Relaxed structures from a DFT study of Sc on Si's site at the double Shockley stacking fault (6,2) on (0001) in SiC (P63mc); 4H polytype

They can include metastable forms, forms that only their symmetry keeps from distorting, and reference structures, such as a clean host or a free molecule. Many lattices were held, and may come from another functional. Learned potentials proposed many of the starting structures, and made any amorphous part.

A periodic cell with the fault and a point defect at one site (144 C, 1 Sc and 143 Si atoms, charge -1), relaxed in r2SCAN:
288
Lattice="9.2277 -5.3276 0 0 10.6552 0 -1.538 0.8879 30.1994" pbc="T T T"
Si 4.614 -2.665 0.008
Si 7.69 -2.665 0.008
Si 0 -0.001 0.008
Si 3.076 -0.001 0.008
Si 6.152 -0.001 0.008
Si 1.538 2.663 0.008
Si 4.614 2.663 0.008
Si 7.69 2.663 0.008
Si 0 5.327 0.008
Si 3.076 5.327 0.008
Si 6.152 5.327 0.008
Si 1.538 7.991 0.008
C 4.615 -2.665 1.892
C 7.691 -2.665 1.892
C 0.001 -0.001 1.892
C 3.077 -0.001 1.891
C 6.153 -0.001 1.892
C 1.539 2.663 1.892
C 4.614 2.663 1.892
C 7.691 2.663 1.892
C 0.001 5.327 1.891
C 3.077 5.327 1.892
C 6.153 5.327 1.891
C 1.539 7.991 1.892
Si 7.69 -4.441 2.525
Si 3.077 -1.776 2.524
Si 6.153 -1.777 2.525
Si 1.539 0.887 2.525
Si 4.615 0.887 2.524
Si 7.691 0.887 2.524
Si 0.001 3.551 2.525
Si 3.076 3.551 2.525
Si 6.152 3.551 2.524
Si 1.539 6.215 2.524
Si 4.615 6.215 2.524
Si 0.001 8.879 2.525
C 7.69 -4.44 4.413
C 3.077 -1.776 4.412
C 6.153 -1.777 4.413
C 1.539 0.887 4.413
C 4.615 0.887 4.412
C 7.691 0.888 4.412
C 0.001 3.551 4.413
C 3.076 3.551 4.413
C 6.152 3.551 4.412
C 1.538 6.215 4.412
C 4.614 6.215 4.412
C 0.001 8.879 4.413
Si 4.614 -2.665 5.04
Si 7.691 -2.664 5.041
Si 0 0 5.041
Si 3.077 -0.001 5.041
Si 6.153 0 5.04
Si 1.538 2.663 5.041
Si 4.614 2.663 5.04
Si 7.69 2.664 5.04
Si 0 5.328 5.04
Si 3.076 5.328 5.04
Si 6.152 5.327 5.041
Si 1.539 7.991 5.04
C 7.69 -2.664 6.92
C 0 0 6.92
C 3.077 -0.001 6.92
C 6.153 0.001 6.918
C 1.538 2.664 6.92
C 4.614 2.662 6.918
C 7.689 2.664 6.918
C 0 5.329 6.92
C 3.075 5.328 6.918
C 6.151 5.327 6.92
C 1.539 7.992 6.918
C 4.614 7.99 6.918
Si 6.152 -3.552 7.557
Si 1.538 -0.888 7.557
Si 4.618 -0.89 7.554
Si 7.69 -0.888 7.557
Si 0 1.776 7.559
Si 3.076 1.776 7.557
Si 6.152 1.776 7.558
Si 1.538 4.44 7.557
Si 4.61 4.438 7.554
Si 7.69 4.44 7.557
Si 0 7.108 7.554
Si 3.076 7.103 7.558
C 1.54 -0.887 9.441
C 4.623 -0.893 9.435
C 7.692 -0.887 9.441
C 0 1.776 9.444
C 3.076 1.774 9.441
C 6.152 1.776 9.446
C 1.536 4.44 9.441
C 4.606 4.435 9.435
C 7.688 4.441 9.441
C 0 7.113 9.435
C 3.076 7.103 9.446
C 6.152 7.102 9.441
Si 4.618 -2.666 10.076
Si 7.691 -2.664 10.078
Si 0 0 10.078
Si 3.087 -0.006 10.063
Si 6.156 -0.002 10.076
Si 1.538 2.663 10.078
Si 4.611 2.661 10.076
Si 7.69 2.668 10.076
Si 0 5.34 10.063
Si 3.073 5.326 10.076
Si 6.142 5.322 10.063
Si 1.539 7.995 10.076
C 3.098 -0.012 11.926
C 6.131 5.315 11.926
C 0.001 5.352 11.926
C 7.692 -2.665 11.957
C 0.001 0.001 11.957
C 6.159 -0.002 11.958
C 1.537 2.663 11.957
C 4.609 2.659 11.958
C 7.688 2.67 11.958
C 3.07 5.326 11.958
C 1.54 7.998 11.958
C 4.619 7.986 11.958
Si 3.085 -1.777 12.59
Si 6.159 -1.78 12.593
Si 1.567 0.871 12.579
Si 4.62 0.881 12.59
Si 7.693 0.896 12.59
Si 3.07 3.548 12.593
Si 6.144 3.55 12.59
Si 0.001 3.584 12.579
Si 1.535 6.224 12.59
Si 4.609 6.208 12.59
Si 7.662 6.199 12.579
Si 0.001 8.887 12.593
C 1.713 0.787 14.402
C 0.001 3.752 14.402
C 7.517 6.115 14.402
C 6.159 -1.78 14.478
C 4.647 0.879 14.478
C 7.682 0.92 14.478
C 3.07 3.547 14.478
C 6.129 3.527 14.478
C 1.548 6.248 14.478
C 4.582 6.206 14.478
C 0.001 8.887 14.478
C 3.1 8.855 14.478
Si 1.568 -0.9 15.091
Si 4.624 -0.894 15.102
Si 7.695 -0.858 15.091
Sc 0.001 1.775 15.115
Si 3.101 1.756 15.091
Si 6.153 1.775 15.104
Si 4.606 4.434 15.102
Si 7.662 4.428 15.091
Si 1.534 4.47 15.091
Si 0.001 7.114 15.102
Si 3.077 7.103 15.104
Si 6.128 7.084 15.091
C 6.153 -3.552 16.997
C 1.538 -0.888 16.997
C 4.615 -0.889 16.997
C 7.691 -0.89 16.997
C 3.076 1.776 16.997
C 6.153 1.775 17
C 1.539 4.438 16.997
C 4.614 4.439 16.997
C 7.691 4.439 16.997
C 0.001 7.103 16.997
C 3.077 7.103 17
C 0.001 1.775 17.227
Si 4.616 -2.665 17.619
Si 3.074 0.001 17.617
Si 6.154 -0.002 17.619
Si 4.613 2.663 17.619
Si 7.691 2.665 17.62
Si 0.001 5.324 17.617
Si 3.075 5.325 17.62
Si 6.155 5.328 17.617
Si 1.538 7.993 17.619
Si 7.691 -2.665 17.659
Si 0.001 0 17.659
Si 1.538 2.663 17.659
C 4.612 -2.662 19.517
C 3.075 0 19.515
C 6.149 0 19.517
C 4.616 2.666 19.517
C 7.691 2.66 19.517
C 0 5.325 19.515
C 3.08 5.327 19.517
C 6.154 5.328 19.515
C 1.537 7.987 19.517
C 7.669 -2.653 19.552
C 1.559 2.675 19.553
C 0 10.631 19.552
Si 7.69 -4.44 20.146
Si 1.537 0.888 20.146
Si 4.612 0.889 20.135
Si 7.689 0.884 20.135
Si 0 3.55 20.145
Si 6.155 3.552 20.135
Si 1.539 6.212 20.135
Si 4.616 6.217 20.135
Si 3.073 8.88 20.135
Si 6.142 -1.771 20.153
Si 3.085 3.556 20.153
Si 0 8.868 20.153
C 6.143 -1.772 22.043
C 1.538 0.887 22.038
C 4.612 0.889 22.03
C 7.689 0.886 22.03
C -0.001 3.553 22.038
C 3.083 3.556 22.043
C 6.153 3.552 22.03
C 1.538 6.214 22.03
C 4.614 6.217 22.03
C 7.688 6.215 22.038
C -0.001 8.87 22.043
C 3.073 8.88 22.03
Si 6.15 -3.55 22.66
Si 4.609 -0.886 22.661
Si 7.687 -0.888 22.66
Si -0.001 1.776 22.66
Si 3.076 1.777 22.66
Si 6.151 1.776 22.655
Si 1.539 4.439 22.66
Si 4.618 4.442 22.661
Si 7.69 4.438 22.66
Si -0.001 7.098 22.661
Si 3.075 7.103 22.655
Si 1.536 9.765 22.66
C 6.151 -3.552 24.556
C 4.61 -0.887 24.557
C 7.688 -0.888 24.556
C -0.001 1.776 24.556
C 3.076 1.776 24.556
C 6.151 1.776 24.553
C 1.538 4.44 24.556
C 4.616 4.441 24.557
C 7.689 4.439 24.556
C -0.001 7.1 24.557
C 3.075 7.103 24.553
C 1.537 9.766 24.556
Si 7.689 -4.44 25.174
Si 6.15 -1.776 25.174
Si 1.538 0.887 25.174
Si 4.613 0.888 25.175
Si 7.689 0.887 25.175
Si 0 3.552 25.174
Si 3.077 3.552 25.174
Si 6.152 3.551 25.175
Si 1.538 6.215 25.175
Si 4.614 6.216 25.175
Si 0 8.877 25.174
Si 3.075 8.879 25.175
C 7.689 -4.44 27.063
C 6.151 -1.776 27.062
C 1.538 0.887 27.063
C 4.614 0.888 27.063
C 7.689 0.887 27.063
C 0 3.551 27.062
C 3.076 3.551 27.063
C 6.152 3.551 27.063
C 1.538 6.215 27.063
C 4.613 6.215 27.063
C 0 8.878 27.063
C 3.075 8.878 27.063
Si 4.614 -2.664 27.692
Si 7.689 -2.664 27.691
Si 0 -0.001 27.691
Si 3.076 -0.001 27.691
Si 6.151 -0.001 27.692
Si 1.538 2.663 27.691
Si 4.614 2.663 27.692
Si 7.69 2.663 27.692
Si 0 5.327 27.691
Si 3.076 5.327 27.692
Si 6.152 5.327 27.692
Si 1.538 7.991 27.692
C 4.614 -2.664 29.584
C 7.69 -2.665 29.584
C 0 -0.001 29.583
C 3.076 -0.001 29.583
C 6.152 -0.001 29.584
C 1.538 2.663 29.583
C 4.614 2.663 29.584
C 7.69 2.663 29.584
C 0 5.327 29.583
C 3.076 5.327 29.584
C 6.152 5.327 29.584
C 1.538 7.991 29.584

A periodic cell with the fault and a point defect at one site (144 C, 1 Sc and 143 Si atoms, charge -1), relaxed in r2SCAN:
288
Lattice="9.2277 -5.3276 0 0 10.6552 0 -1.538 0.8879 30.1994" pbc="T T T"
Si 4.614 -2.665 0.009
Si 7.69 -2.665 0.009
Si 0 -0.001 0.008
Si 3.076 -0.001 0.008
Si 6.152 -0.001 0.008
Si 1.538 2.663 0.008
Si 4.614 2.663 0.008
Si 7.69 2.663 0.009
Si 0 5.327 0.009
Si 3.076 5.327 0.008
Si 6.152 5.327 0.009
Si 1.538 7.991 0.009
C 4.615 -2.665 1.895
C 7.691 -2.665 1.895
C 0.001 -0.001 1.894
C 3.077 -0.001 1.894
C 6.153 -0.001 1.894
C 1.539 2.663 1.894
C 4.615 2.663 1.894
C 7.691 2.663 1.895
C 0.001 5.326 1.895
C 3.077 5.326 1.894
C 6.153 5.326 1.895
C 1.539 7.99 1.895
Si 7.691 -4.441 2.525
Si 3.077 -1.777 2.525
Si 6.153 -1.777 2.525
Si 1.539 0.887 2.525
Si 4.615 0.887 2.525
Si 7.691 0.887 2.525
Si 0.001 3.551 2.525
Si 3.077 3.551 2.525
Si 6.153 3.551 2.525
Si 1.539 6.214 2.525
Si 4.615 6.214 2.525
Si 0.001 8.878 2.525
C 7.691 -4.441 4.415
C 3.077 -1.777 4.415
C 6.153 -1.777 4.415
C 1.539 0.887 4.415
C 4.615 0.887 4.415
C 7.691 0.887 4.415
C 0.001 3.55 4.415
C 3.077 3.55 4.415
C 6.153 3.551 4.415
C 1.539 6.214 4.415
C 4.615 6.214 4.415
C 0.001 8.878 4.415
Si 4.615 -2.665 5.041
Si 7.691 -2.665 5.041
Si 0.001 -0.001 5.041
Si 3.077 -0.001 5.041
Si 6.153 -0.001 5.041
Si 1.539 2.663 5.041
Si 4.615 2.662 5.041
Si 7.691 2.663 5.041
Si 0.001 5.327 5.041
Si 3.077 5.327 5.041
Si 6.153 5.326 5.041
Si 1.539 7.99 5.041
C 4.615 -2.665 6.922
C 7.691 -2.665 6.922
C 0.001 -0.001 6.922
C 3.077 -0.001 6.922
C 6.153 -0.001 6.922
C 1.539 2.663 6.922
C 4.615 2.663 6.922
C 7.691 2.663 6.923
C 0.001 5.327 6.922
C 3.076 5.327 6.922
C 6.153 5.327 6.923
C 1.539 7.991 6.923
Si 6.152 -3.552 7.558
Si 1.539 -0.888 7.556
Si 4.615 -0.889 7.558
Si 7.692 -0.889 7.556
Si 0.001 1.775 7.558
Si 3.077 1.775 7.558
Si 6.153 1.775 7.558
Si 1.539 4.439 7.558
Si 4.614 4.439 7.556
Si 7.691 4.439 7.558
Si 0.001 7.103 7.558
Si 3.077 7.103 7.558
C 6.152 -3.553 9.445
C 1.539 -0.886 9.441
C 4.615 -0.889 9.445
C 7.693 -0.89 9.441
C 0.001 1.775 9.444
C 3.077 1.775 9.444
C 6.153 1.775 9.445
C 1.539 4.439 9.444
C 4.613 4.438 9.441
C 7.69 4.439 9.445
C 0.001 7.104 9.445
C 3.077 7.104 9.445
Si 4.615 -2.664 10.077
Si 7.691 -2.664 10.075
Si 0.001 0 10.075
Si 3.077 0 10.075
Si 6.157 -0.003 10.072
Si 1.539 2.663 10.077
Si 4.614 2.663 10.075
Si 7.691 2.663 10.077
Si 0.001 5.327 10.075
Si 3.077 5.327 10.075
Si 6.149 5.325 10.072
Si 1.539 7.995 10.072
C 6.161 -0.005 11.947
C 6.145 5.322 11.948
C 1.539 8 11.948
C 4.615 -2.664 11.959
C 7.691 -2.666 11.953
C 0 0.001 11.953
C 3.078 0.001 11.953
C 1.539 2.663 11.956
C 4.614 2.662 11.953
C 7.691 2.663 11.959
C 0.003 5.327 11.953
C 3.075 5.327 11.953
Si 3.077 -1.772 12.59
Si 6.156 -1.779 12.59
Si 1.539 0.888 12.593
Si 4.625 0.881 12.577
Si 7.695 0.886 12.59
Si 6.149 3.549 12.59
Si 0.002 3.551 12.593
Si 3.076 3.551 12.593
Si 1.539 6.227 12.577
Si 4.611 6.213 12.59
Si 7.681 6.209 12.577
Si 0.001 8.883 12.59
C 4.637 0.875 14.44
C 1.539 6.239 14.44
C 7.669 6.203 14.441
C 3.079 -1.769 14.473
C 6.158 -1.782 14.473
C 1.539 0.889 14.472
C 7.698 0.885 14.473
C 0.003 3.55 14.472
C 6.148 3.546 14.473
C 3.075 3.55 14.472
C 4.608 6.213 14.473
C -0.001 8.886 14.473
Si 1.539 -0.881 15.108
Si 4.624 -0.89 15.104
Si 7.697 -0.892 15.108
Si -0.027 1.759 15.094
Si 3.105 1.759 15.094
Si 6.159 1.768 15.104
Si 4.608 4.435 15.108
Si 7.682 4.438 15.104
Si 1.539 4.472 15.094
Si 0.004 7.111 15.104
Si 3.074 7.111 15.104
Si 6.147 7.096 15.104
C -0.174 1.674 16.916
C 3.251 1.675 16.916
C 1.539 4.64 16.916
C 1.539 -0.881 16.993
C 4.638 -0.913 16.993
C 7.697 -0.892 16.993
C 6.185 1.767 16.993
C 4.608 4.435 16.993
C 7.667 4.415 16.993
C -0.008 7.136 16.993
C 3.086 7.135 16.993
C 6.12 7.094 16.993
Si 4.614 -2.664 17.618
Si 7.666 -2.684 17.606
Si 3.106 -0.012 17.605
Si 6.162 -0.006 17.616
Si 4.639 2.644 17.606
Sc 1.538 2.663 17.628
Si 7.691 2.663 17.618
Si 6.143 5.322 17.616
Si 0.005 5.358 17.606
Si 3.072 5.358 17.606
Si 1.539 8.001 17.616
Si -0.028 10.643 17.606
C 4.614 -2.664 19.514
C 7.691 -2.664 19.511
C 0.001 0.001 19.512
C 3.075 0.001 19.511
C 6.153 -0.001 19.511
C 4.613 2.664 19.511
C 7.69 2.663 19.514
C 0 5.326 19.511
C 3.076 5.326 19.511
C 6.151 5.327 19.511
C 1.538 7.992 19.511
C 1.538 2.663 19.74
Si 7.692 -4.438 20.131
Si 3.075 -1.774 20.133
Si 6.154 -1.777 20.134
Si 4.612 0.889 20.131
Si 7.691 0.886 20.134
Si 6.15 3.551 20.133
Si 1.538 6.213 20.131
Si 4.612 6.214 20.134
Si 0 8.881 20.134
Si 1.538 0.889 20.172
Si 0.001 3.551 20.172
Si 3.075 3.551 20.172
C 7.69 -4.439 22.029
C 6.149 -1.773 22.03
C 4.612 0.889 22.029
C 7.686 0.889 22.03
C 6.153 3.555 22.03
C 1.537 6.214 22.029
C 4.616 6.216 22.03
C 0 8.876 22.03
C 3.074 8.876 22.03
C 1.537 0.865 22.065
C -0.021 3.564 22.065
C 3.096 3.564 22.065
Si 6.153 -3.549 22.654
Si 4.61 -0.888 22.654
Si 7.68 -0.883 22.671
Si 0 1.776 22.663
Si 3.075 1.776 22.663
Si 6.15 1.778 22.654
Si 1.537 4.439 22.663
Si 4.622 4.445 22.671
Si 7.692 4.44 22.654
Si -0.002 7.101 22.654
Si 3.077 7.101 22.654
Si 1.537 9.757 22.671
C 6.152 -3.55 24.554
C 4.611 -0.888 24.554
C 7.682 -0.884 24.565
C -0.001 1.775 24.561
C 3.076 1.776 24.561
C 6.15 1.778 24.554
C 1.537 4.44 24.561
C 4.62 4.444 24.566
C 7.691 4.44 24.554
C -0.002 7.102 24.554
C 3.076 7.102 24.554
C 1.537 9.759 24.565
Si 7.689 -4.44 25.174
Si 6.148 -1.775 25.176
Si 1.538 0.885 25.175
Si 4.613 0.888 25.174
Si 7.687 0.89 25.176
Si -0.003 3.553 25.175
Si 3.078 3.553 25.175
Si 6.154 3.553 25.176
Si 1.537 6.215 25.174
Si 4.616 6.217 25.176
Si -0.001 8.876 25.176
Si 3.076 8.876 25.176
C 3.077 -1.777 27.066
C 6.15 -1.777 27.066
C 1.538 0.887 27.066
C 4.614 0.887 27.065
C 7.689 0.889 27.066
C -0.001 3.552 27.066
C 3.076 3.552 27.066
C 6.153 3.551 27.066
C 1.538 6.216 27.065
C 4.614 6.217 27.066
C 7.689 6.215 27.065
C -0.002 8.878 27.066
Si 4.614 -2.664 27.695
Si 7.689 -2.664 27.692
Si -0.001 -0.001 27.692
Si 3.076 -0.001 27.692
Si 6.152 0 27.693
Si 1.538 2.663 27.691
Si 4.614 2.663 27.692
Si 7.689 2.663 27.695
Si 0 5.328 27.692
Si 3.076 5.328 27.692
Si 6.151 5.327 27.693
Si 1.538 7.991 27.693
C 4.614 -2.665 29.588
C 7.69 -2.665 29.586
C 0 -0.001 29.586
C 3.076 -0.001 29.586
C 6.152 -0.001 29.587
C 1.538 2.663 29.586
C 4.614 2.663 29.586
C 7.69 2.663 29.588
C 0 5.327 29.586
C 3.076 5.327 29.586
C 6.152 5.327 29.587
C 1.538 7.991 29.587

A periodic cell with the fault and a point defect at one site (144 C, 1 Sc and 143 Si atoms, charge -1), relaxed in r2SCAN:
288
Lattice="9.2277 -5.3276 0 0 10.6552 0 -1.538 0.8879 30.1994" pbc="T T T"
Si 4.613 -2.664 0.006
Si 7.689 -2.665 0.007
Si 0 -0.001 0.007
Si 3.075 -0.001 0.007
Si 6.151 -0.001 0.006
Si 1.538 2.663 0.007
Si 4.613 2.663 0.007
Si 7.69 2.663 0.006
Si 0 5.327 0.006
Si 3.075 5.327 0.006
Si 6.152 5.327 0.006
Si 1.538 7.991 0.007
C 4.614 -2.664 1.887
C 7.69 -2.665 1.889
C 0 -0.001 1.889
C 3.076 -0.001 1.889
C 6.152 -0.001 1.887
C 1.538 2.663 1.889
C 4.614 2.663 1.889
C 7.69 2.664 1.888
C 0.001 5.327 1.887
C 3.076 5.327 1.888
C 6.153 5.327 1.887
C 1.538 7.991 1.889
Si 7.69 -4.44 2.524
Si 3.076 -1.776 2.524
Si 6.152 -1.777 2.523
Si 1.538 0.887 2.525
Si 4.614 0.887 2.524
Si 7.69 0.887 2.52
Si 0 3.551 2.524
Si 3.076 3.551 2.524
Si 6.152 3.551 2.523
Si 1.538 6.215 2.523
Si 4.614 6.215 2.52
Si 0 8.879 2.524
C 7.69 -4.44 4.41
C 3.076 -1.776 4.41
C 6.152 -1.776 4.409
C 1.538 0.888 4.411
C 4.614 0.888 4.41
C 7.69 0.888 4.403
C 0 3.552 4.41
C 3.076 3.552 4.41
C 6.151 3.551 4.409
C 1.538 6.216 4.409
C 4.614 6.215 4.403
C 0 8.879 4.41
Si 7.69 -2.664 5.041
Si 0 0 5.042
Si 3.076 0 5.042
Si 6.154 0.001 5.037
Si 1.538 2.664 5.042
Si 4.614 2.664 5.041
Si 7.689 2.661 5.037
Si -0.002 5.329 5.037
Si 3.078 5.329 5.037
Si 6.149 5.328 5.037
Si 1.538 7.991 5.041
Si 4.614 7.989 5.037
C 7.69 -2.664 6.919
C 3.078 -0.001 6.92
C 6.156 0.001 6.912
C 1.538 2.667 6.92
C 4.613 2.664 6.919
C 7.687 2.66 6.912
C -0.003 5.332 6.912
C 3.078 5.332 6.912
C 6.146 5.328 6.912
C 1.537 7.992 6.919
C 4.616 7.987 6.912
C -0.003 10.654 6.92
Si 4.623 -0.894 7.545
Si 7.68 4.434 7.545
Si 1.538 4.451 7.545
Si 1.537 -0.888 7.561
Si 7.692 -0.888 7.557
Si 0 1.776 7.561
Si 3.075 1.776 7.561
Si 6.15 1.774 7.557
Si 4.611 4.44 7.557
Si -0.002 7.106 7.557
Si 3.077 7.106 7.557
Si 6.153 7.101 7.557
C 1.538 -0.886 9.446
C 4.636 -0.901 9.414
C 7.697 -0.889 9.445
C 0.002 1.775 9.446
C 3.074 1.775 9.446
C 6.147 1.77 9.445
C 4.606 4.439 9.445
C 7.668 4.427 9.414
C 1.538 4.465 9.414
C -0.003 7.11 9.445
C 3.079 7.11 9.445
C 6.156 7.098 9.445
Si 4.623 -2.666 10.076
Si 7.696 -2.667 10.079
Si 3.105 -0.017 10.067
Si 6.158 -0.007 10.076
Si 1.538 2.697 10.067
Si 4.608 2.66 10.079
Si 7.68 2.662 10.076
Si 0.003 5.337 10.076
Si 3.073 5.336 10.076
Si 6.146 5.321 10.076
Si 1.538 7.998 10.079
Si -0.029 10.639 10.067
C 3.251 -0.101 11.888
C 1.538 2.865 11.889
C -0.174 10.554 11.889
C 7.697 -2.668 11.962
C 6.185 -0.009 11.963
C 7.666 2.639 11.964
C 4.608 2.66 11.963
C 6.119 5.319 11.964
C -0.009 5.36 11.964
C 3.085 5.36 11.964
C 1.538 7.999 11.963
C 4.638 7.967 11.963
Si 3.105 -1.787 12.577
Si 6.161 -1.781 12.587
Sc 1.538 0.888 12.601
Si 4.639 0.869 12.577
Si 7.69 0.888 12.59
Si 6.143 3.546 12.587
Si 0.005 3.582 12.577
Si 3.072 3.582 12.577
Si 1.538 6.226 12.587
Si 4.614 6.215 12.59
Si 7.666 6.196 12.577
Si -0.029 8.868 12.577
C 7.691 -4.439 14.483
C 3.076 -1.776 14.482
C 6.153 -1.776 14.482
C 4.614 0.888 14.483
C 7.69 0.888 14.485
C 0 3.551 14.482
C 3.076 3.551 14.483
C 6.152 3.551 14.482
C 1.538 6.216 14.482
C 4.614 6.215 14.485
C 0.001 8.879 14.483
C 1.538 0.887 14.713
Si 6.154 -3.552 15.105
Si 1.538 -0.888 15.145
Si 4.612 -0.887 15.102
Si 7.692 -0.89 15.105
Si 0.001 1.775 15.145
Si 3.076 1.775 15.145
Si 6.15 1.775 15.105
Si 1.538 4.436 15.103
Si 4.613 4.438 15.105
Si 7.693 4.441 15.103
Si 0.001 7.105 15.105
Si 3.076 7.105 15.105
C 6.15 -3.55 17.003
C 4.613 -0.888 17.001
C 7.687 -0.888 17.003
C -0.02 1.787 17.038
C 3.098 1.787 17.038
C 6.155 1.778 17.003
C 1.539 4.437 17.001
C 4.618 4.44 17.003
C 7.692 4.44 17.001
C 0.002 7.099 17.003
C 3.076 7.099 17.003
C 1.539 9.743 17.038
Si 7.681 -2.659 17.639
Si 0.002 0 17.632
Si 3.076 0 17.632
Si 6.151 0.001 17.621
Si 1.539 2.662 17.632
Si 4.624 2.668 17.639
Si 7.694 2.664 17.621
Si 0 5.324 17.621
Si 3.078 5.324 17.621
Si 6.155 5.329 17.621
Si 1.539 7.98 17.639
Si 4.612 7.991 17.621
C 4.613 -2.664 19.517
C 7.682 -2.66 19.53
C 3.078 -0.001 19.525
C 6.151 0.001 19.517
C 1.538 2.664 19.525
C 4.622 2.667 19.53
C 7.692 2.663 19.517
C 0 5.325 19.517
C 3.077 5.325 19.517
C 6.154 5.328 19.517
C 1.539 7.982 19.53
C -0.001 10.654 19.525
Si 7.689 -4.439 20.142
Si 6.147 -1.774 20.143
Si 1.538 0.887 20.141
Si 4.615 0.889 20.142
Si 7.69 0.887 20.137
Si -0.002 3.551 20.142
Si 3.078 3.551 20.142
Si 6.157 3.554 20.143
Si 1.538 6.21 20.143
Si 4.614 6.215 20.137
Si 0.001 8.877 20.142
Si 3.075 8.877 20.142
C 7.688 -4.44 22.032
C 6.148 -1.775 22.033
C 1.537 0.887 22.032
C 4.614 0.888 22.032
C 7.689 0.888 22.029
C -0.001 3.552 22.032
C 3.076 3.552 22.032
C 6.154 3.553 22.033
C 1.537 6.212 22.033
C 4.613 6.215 22.029
C -0.001 8.878 22.032
C 3.075 8.878 22.032
Si 6.15 -3.551 22.657
Si 4.612 -0.888 22.66
Si 7.688 -0.888 22.657
Si -0.001 1.776 22.658
Si 3.075 1.776 22.658
Si 6.152 1.776 22.657
Si 1.537 4.438 22.659
Si 4.614 4.44 22.657
Si 7.69 4.44 22.659
Si -0.001 7.102 22.657
Si 3.075 7.102 22.657
Si 1.537 9.766 22.658
C 4.612 -0.888 24.553
C 7.688 -0.888 24.552
C -0.001 1.776 24.552
C 3.075 1.775 24.552
C 6.151 1.776 24.552
C 1.537 4.439 24.553
C 4.613 4.44 24.552
C 7.689 4.44 24.553
C -0.001 7.103 24.552
C 3.075 7.103 24.552
C 6.15 7.103 24.552
C 1.537 9.767 24.552
Si 7.689 -4.44 25.174
Si 6.151 -1.776 25.173
Si 1.537 0.887 25.173
Si 4.613 0.888 25.174
Si 7.689 0.888 25.173
Si -0.001 3.551 25.174
Si 3.075 3.551 25.174
Si 6.151 3.551 25.173
Si 1.537 6.215 25.173
Si 4.613 6.215 25.173
Si -0.001 8.879 25.174
Si 3.075 8.879 25.174
C 7.689 -4.44 27.059
C 6.151 -1.776 27.059
C 1.537 0.887 27.059
C 4.613 0.888 27.059
C 7.689 0.887 27.059
C -0.001 3.551 27.059
C 3.075 3.551 27.059
C 6.151 3.551 27.059
C 1.537 6.215 27.059
C 4.613 6.215 27.059
C -0.001 8.879 27.059
C 3.075 8.879 27.059
Si 4.613 -2.664 27.69
Si 7.689 -2.664 27.691
Si 3.075 -0.001 27.69
Si 6.151 -0.001 27.69
Si 1.537 2.663 27.69
Si 4.613 2.663 27.691
Si 7.689 2.663 27.69
Si -0.001 5.327 27.69
Si 3.075 5.327 27.69
Si 6.151 5.327 27.69
Si 1.537 7.991 27.691
Si -0.001 10.655 27.691
C 4.614 -2.664 29.58
C 7.689 -2.665 29.581
C 0 -0.001 29.581
C 3.075 -0.001 29.58
C 6.151 -0.001 29.58
C 1.538 2.663 29.58
C 4.614 2.663 29.58
C 7.69 2.663 29.58
C 0 5.327 29.58
C 3.076 5.327 29.58
C 6.152 5.327 29.58
C 1.537 7.991 29.58
